Relaxed structures: P63/mmc Ti(10-11) on P6322 CaTa4O11(11-20)

8 cells of Ti(10-11) on 1 of CaTa4O11(11-20), with [10-1-2] along [1-100]; the film is strained by +4.7% and +1.6% in the plane and −3.3% along its normal. The learned potential PET-MAD placed the film on the substrate, for up to three pairs of terminations. DFT then relaxed up to 6 Å on each side of the interface, with the rest of the substrate held and the rest of the film rigid, and the same atoms of each slab alone.

The interface (Ca12O132Ta48Ti96), relaxed in r2SCAN+rVV10:
288
Lattice="10.7429 0 0 0 12.2757 0 0 0 44.8" pbc="T T F"
O 1.983 4.769 6.869
O 8.697 7.563 6.931
O 2.785 1.218 7.511
O 7.842 10.995 7.571
O 8.667 4.186 7.844
O 1.931 8.107 7.862
O 5.326 0.01 8.038
Ta 8.698 6.116 7.997
Ta 1.929 6.174 7.99
Ca 1.54 2.941 8.188
O 10.681 6.133 8.298
Ca 9.132 9.335 8.317
O 7.667 1.763 8.456
O 2.982 10.507 8.48
Ta 7.121 0.006 8.631
O 10.337 1.727 8.579
O 0.325 10.58 8.615
Ta 3.526 12.258 8.626
O 6.87 6.218 8.731
O 3.664 6.14 8.856
Ta 10.719 0.029 9.292
Ta 8.74 3.124 9.489
Ta 1.848 9.158 9.507
O 1.789 0.527 9.71
O 1.652 5.329 9.75
O 8.907 11.811 9.711
O 8.924 6.783 9.815
O 10.189 4.198 10.137
O 0.397 8.047 10.118
O 4.022 0.112 10.533
O 7.52 4.226 10.481
O 3.058 8.116 10.546
O 6.646 12.14 10.519
Ta 10.678 6.1 10.555
Ta 7.062 6.22 10.628
Ta 3.285 6.057 10.759
O 5.243 6.164 11.014
O 8.643 1.877 11.075
O 1.964 10.438 11.08
O 3.452 4.225 11.229
O 7.225 8.051 11.19
O 10.72 0.056 11.278
Ta 2.003 0.028 11.7
Ta 8.716 12.262 11.705
O 8.379 10.402 11.835
O 2.342 1.89 11.857
O 1.395 6.212 11.945
Ta 5.355 12.267 11.999
O 9.559 6.038 12.098
O 5.101 1.914 12.246
O 5.634 10.356 12.261
Ca 7.159 3.143 12.743
O 7.147 5.731 12.706
Ca 3.574 9.15 12.748
O 7.152 0.492 12.799
Ta 3.578 3.072 12.769
O 3.589 6.582 12.764
Ta 7.166 9.179 12.755
O 3.57 11.773 12.801
O 5.079 4.222 13.38
O 5.664 8.054 13.38
O 1.33 0 13.555
O 9.413 0 13.555
Ta 5.371 6.138 13.657
O 2.318 4.222 13.787
O 8.425 8.054 13.787
Ta 1.932 6.138 13.902
Ta 8.811 6.138 13.902
O 8.717 4.222 14.294
O 0 6.138 14.323
O 2.026 8.054 14.294
O 5.371 0 14.352
O 3.346 1.916 14.38
O 7.397 10.359 14.38
Ta 3.439 0 14.773
Ta 7.303 0 14.773
O 7.69 1.916 14.888
O 3.053 10.359 14.888
Ta 0 0 15.018
O 4.041 6.138 15.12
O 6.702 6.138 15.12
O 10.45 1.916 15.295
O 0.293 10.359 15.295
O 1.79 0.428 15.888
Ca 1.79 3.069 15.888
Ta 8.952 3.069 15.888
O 1.79 5.71 15.888
O 8.952 6.566 15.888
Ta 1.79 9.207 15.888
Ca 8.952 9.207 15.888
O 8.952 11.848 15.888
O 10.45 4.222 16.481
O 0.293 8.054 16.481
O 4.041 0 16.656
O 6.702 0 16.656
Ta 0 6.138 16.758
O 7.69 4.222 16.888
O 3.053 8.054 16.888
Ta 3.439 6.138 17.004
Ta 7.303 6.138 17.004
O 3.346 4.222 17.396
O 5.371 6.138 17.424
O 7.397 8.054 17.396
O 0 0 17.453
O 8.717 1.916 17.482
O 2.026 10.359 17.482
Ta 1.932 0 17.874
Ta 8.811 0 17.874
O 2.318 1.916 17.989
O 8.425 10.359 17.989
Ta 5.371 0 18.119
O 1.33 6.138 18.221
O 9.413 6.138 18.221
O 5.079 1.916 18.396
O 5.664 10.359 18.396
O 7.162 0.428 18.989
Ta 3.581 3.069 18.989
Ca 7.162 3.069 18.989
O 7.162 5.71 18.989
O 3.581 6.566 18.989
Ca 3.581 9.207 18.989
Ta 7.162 9.207 18.989
O 3.581 11.848 18.989
O 5.079 4.222 19.582
O 5.664 8.054 19.582
O 1.33 0 19.757
O 9.413 0 19.757
Ta 5.371 6.138 19.859
O 2.318 4.222 19.99
O 8.425 8.054 19.99
Ta 1.932 6.138 20.105
Ta 8.811 6.138 20.105
O 8.734 4.198 20.399
O 10.707 6.18 20.41
O 1.992 8.088 20.388
O 3.356 1.908 20.572
O 7.405 10.375 20.582
O 5.395 12.262 20.685
Ta 7.326 0.024 21.011
Ta 3.444 12.262 20.962
O 7.696 1.923 21.067
O 3.099 10.359 21.099
Ta 0.007 12.249 21.234
O 3.933 6.083 21.277
O 10.47 1.948 21.415
O 6.614 6.183 21.369
O 0.297 10.343 21.392
Ca 9.067 9.209 21.893
Ca 1.783 3.063 22.045
Ta 9.034 3.118 21.973
Ta 1.769 9.119 22.023
O 1.821 0.439 22.06
O 1.653 5.712 22.059
O 8.934 6.441 22.127
O 8.948 11.815 22.128
O 10.457 4.218 22.738
O 0.252 8.049 22.666
O 3.998 0.105 22.928
O 6.846 0.153 23.028
O 7.681 4.314 22.97
O 3.059 8.026 22.967
Ta 10.662 6.143 23.103
Ta 3.292 6.012 23.194
Ta 7.194 6.16 23.269
O 7.647 8.068 23.433
O 0.039 0.013 23.506
O 2.022 10.337 23.54
O 8.736 2.03 23.581
O 3.248 4.135 23.57
O 5.247 6.204 23.605
Ta 2.054 12.232 24.013
Ta 8.925 0.183 24.116
Ta 5.403 0.281 24.388
O 2.066 1.859 24.352
O 1.479 6.226 24.387
Ca 3.945 9.507 24.483
O 9.557 6.146 24.638
O 8.782 10.549 24.596
Ca 7.261 3.19 24.792
O 5.107 2.143 24.867
Ta 7.32 9.335 24.852
O 5.98 10.748 24.922
O 3.676 11.766 25.139
O 7.044 5.773 25.321
O 5.743 8.237 25.326
Ta 3.281 3.074 25.357
O 7.206 0.709 25.608
O 9.806 0.759 25.735
Ta 4.763 6.524 25.675
O 4.793 4.485 25.843
O 3.111 8.007 25.93
O 1.402 11.611 25.858
Ti 1.911 6.515 26.199
Ti 8.832 6.295 26.467
Ti 0.681 0.848 26.888
Ti 5.533 1.873 26.929
Ti 6.297 11.397 26.919
Ti 0.995 10.119 27.038
Ti 0.997 3.851 27.129
Ti 6.419 4.905 27.112
Ti 3.53 11.921 27.092
Ti 6.495 8.298 27.228
Ti 8.587 0.81 27.263
Ti 8.746 9.931 27.308
Ti 3.597 4.785 27.532
Ti 3.557 8.557 27.698
Ti 8.823 3.782 27.891
Ti 3.032 2.238 28.009
Ti 10.471 8.426 28.901
Ti 10.458 5.577 28.987
Ti 5.093 6.72 28.989
Ti 10.406 11.431 29.043
Ti 10.491 2.11 29.121
Ti 5.114 0.55 29.21
Ti 5.189 10.022 29.163
Ti 5.39 3.839 29.328
Ti 2.051 0.494 29.53
Ti 7.481 2.102 29.464
Ti 7.686 5.654 29.457
Ti 2.089 6.855 29.464
Ti 7.593 11.435 29.516
Ti 2.147 10.045 29.565
Ti 1.927 4.014 29.688
Ti 7.656 8.458 29.669
Ti 9.257 3.848 31.096
Ti 3.842 8.394 31.14
Ti 3.863 2.24 31.186
Ti 9.233 0.753 31.278
Ti 3.842 5.384 31.26
Ti 9.29 6.96 31.316
Ti 9.269 9.993 31.277
Ti 3.865 11.491 31.34
Ti 6.307 0.765 31.714
Ti 0.936 2.3 31.714
Ti 6.307 3.834 31.714
Ti 0.936 5.369 31.714
Ti 6.307 6.903 31.714
Ti 0.936 8.437 31.714
Ti 6.307 9.972 31.714
Ti 0.936 11.506 31.714
Ti 2.632 0.766 33.429
Ti 8.003 2.3 33.429
Ti 2.632 3.835 33.429
Ti 8.003 5.369 33.429
Ti 2.632 6.904 33.429
Ti 8.003 8.438 33.429
Ti 2.632 9.973 33.429
Ti 8.003 11.507 33.429
Ti 10.441 0.767 33.867
Ti 5.069 2.301 33.867
Ti 10.441 3.836 33.867
Ti 5.069 5.37 33.867
Ti 10.441 6.905 33.867
Ti 5.069 8.439 33.867
Ti 10.441 9.973 33.867
Ti 5.069 11.508 33.867
Ti 6.752 0.764 35.562
Ti 1.381 2.299 35.562
Ti 6.752 3.833 35.562
Ti 1.381 5.368 35.562
Ti 6.752 6.902 35.562
Ti 1.381 8.437 35.562
Ti 6.752 9.971 35.562
Ti 1.381 11.505 35.562
Ti 3.77 0.773 36.047
Ti 9.141 2.308 36.047
Ti 3.77 3.842 36.047
Ti 9.141 5.377 36.047
Ti 3.77 6.911 36.047
Ti 9.141 8.446 36.047
Ti 3.77 9.98 36.047
Ti 9.141 11.514 36.047
Ti 0.218 0.765 37.563
Ti 5.59 2.3 37.563
Ti 0.218 3.834 37.563
Ti 5.59 5.369 37.563
Ti 0.218 6.903 37.563
Ti 5.59 8.437 37.563
Ti 0.218 9.972 37.563
Ti 5.59 11.506 37.563
Ti 8.004 0.773 38.024
Ti 2.632 2.308 38.024
Ti 8.004 3.842 38.024
Ti 2.632 5.377 38.024
Ti 8.004 6.911 38.024
Ti 2.632 8.446 38.024
Ti 8.004 9.98 38.024
Ti 2.632 11.515 38.024
